Relaxed surfaces of MgS3Ba3Te2 (Imm2)

Miller indices refer to the conventional cell with roughly a = 14.8 Å, b = 4.5 Å, c = 8.8 Å. A slab's termination, or an adsorbate's site, needn't be the most stable one. Unless it was free, the lattice is the bulk crystal's, which may come from another functional.

A (011) slab (9 Ba, 3 Mg, 9 S and 6 Te atoms), relaxed in r2SCAN+rVV10 with the first 9 atoms held:
27
Lattice="8.7221 0 0 -3.3534 8.0517 0 0 0 27.4626" pbc="T T F"
Ba 1.873 2.809 12.025
Te 4.927 4.909 12.808
Te 2.638 6.436 12.808
S 0.345 0.517 13.568
Ba 6.487 1.939 13.707
Ba -0.704 6.734 13.707
S 3.586 1.598 14.767
S 0.096 3.925 14.767
Mg 1.177 1.766 15.437
Ba 0.746 1.118 8.36
Te 3.67 2.999 8.603
Te 1.357 4.541 8.603
S 4.532 6.797 9.055
Ba 6.599 4.766 9.701
Ba 1.863 7.924 9.701
S 7.498 1.955 10.627
S -1.078 7.673 10.627
Mg 5.17 7.754 11.338
Ba 3.173 4.758 16.19
Te 7.243 0.266 16.736
Te -2.539 6.789 16.736
Ba 3.958 0.519 17.845
Ba -1.043 3.853 17.845
S 1.464 2.195 17.881
S 4.79 3.387 18.669
S 1.285 5.724 18.669
Mg 2.56 3.839 19.219
